Relaxed crystal structures

TiB4 (R-3m), relaxed in r2SCAN:
{"group": "R-3m", "cell": {"a": 3.034, "c": 15.709}, "sites": [["Ti", "3a", 0, 0, 0], ["B", "6c", 0, 0, 0.4389], ["B", "6c", 0, 0, 0.2418]]}

TiB4 (C2/m), relaxed in r2SCAN:
{"group": "C2/m", "cell": {"a": 5.297, "b": 3.016, "c": 4.946, "beta": 95.81}, "sites": [["Ti", "2a", 0, 0, 0], ["B", "4i", 0.3843, 0, 0.3263], ["B", "4i", 0.7115, 0, 0.3252]]}

TiB4 (P6/mmm), relaxed in r2SCAN:
{"group": "P6/mmm", "cell": {"a": 2.995, "c": 9.982}, "sites": [["Ti", "2e", 0, 0, 0.1637], ["B", "2c", "1/3", "2/3", 0], ["B", "4h", "1/3", "2/3", 0.3289], ["B", "2e", 0, 0, 0.4161]]}

TiB4 (C2/m), relaxed in r2SCAN:
{"group": "C2/m", "cell": {"a": 5.457, "b": 2.951, "c": 10.16, "beta": 94.69}, "sites": [["Ti", "4i", 0.0252, 0, 0.1589], ["B", "4i", 0.334, 0, 0.0005], ["B", "4i", 0.3787, 0, 0.3255], ["B", "4i", 0.6978, 0, 0.3185], ["B", "4i", -0.0605, 0, 0.4231]]}

Ti13B12 (Cmmm), relaxed in r2SCAN:
{"group": "Cmmm", "cell": {"a": 3.029, "b": 28.911, "c": 6.523}, "sites": [["Ti", "2a", 0, 0, 0], ["Ti", "8n", 0, 0.4399, 0.2555], ["Ti", "8n", 0, 0.1454, 0.2469], ["Ti", "4i", 0, 0.2924, 0], ["Ti", "4j", 0, 0.2925, 0.5], ["B", "4i", 0, 0.0858, 0], ["B", "4j", 0, 0.0892, 0.5], ["B", "4i", 0, 0.3809, 0], ["B", "4j", 0, 0.3789, 0.5], ["B", "8n", 0, 0.233, 0.2502]]}

TiB (Immm), relaxed in r2SCAN:
{"group": "Immm", "cell": {"a": 3.258, "b": 3.051, "c": 22.001}, "sites": [["Ti", "2a", 0, 0, 0], ["Ti", "4i", 0, 0, 0.4012], ["Ti", "4j", 0.5, 0, 0.2094], ["B", "2c", 0.5, 0.5, 0], ["B", "4i", 0, 0, 0.1319], ["B", "4j", 0.5, 0, 0.3241]]}

TiB (Cmmm), relaxed in r2SCAN:
{"group": "Cmmm", "cell": {"a": 3.051, "b": 13.546, "c": 3.245}, "sites": [["Ti", "2a", 0, 0, 0], ["Ti", "4j", 0, 0.3395, 0.5], ["B", "2c", 0.5, 0, 0.5], ["B", "4i", 0, 0.215, 0]]}

Ti11B10 (Cmmm), relaxed in r2SCAN:
{"group": "Cmmm", "cell": {"a": 3.047, "b": 46.021, "c": 3.27}, "sites": [["Ti", "2a", 0, 0, 0], ["Ti", "4j", 0, 0.461, 0.5], ["Ti", "4j", 0, 0.0923, 0.5], ["Ti", "4i", 0, 0.3685, 0], ["Ti", "4i", 0, 0.1844, 0], ["Ti", "4j", 0, 0.2765, 0.5], ["B", "4i", 0, 0.0553, 0], ["B", "4i", 0, 0.4236, 0], ["B", "4j", 0, 0.1471, 0.5], ["B", "4j", 0, 0.3313, 0.5], ["B", "4i", 0, 0.2392, 0]]}
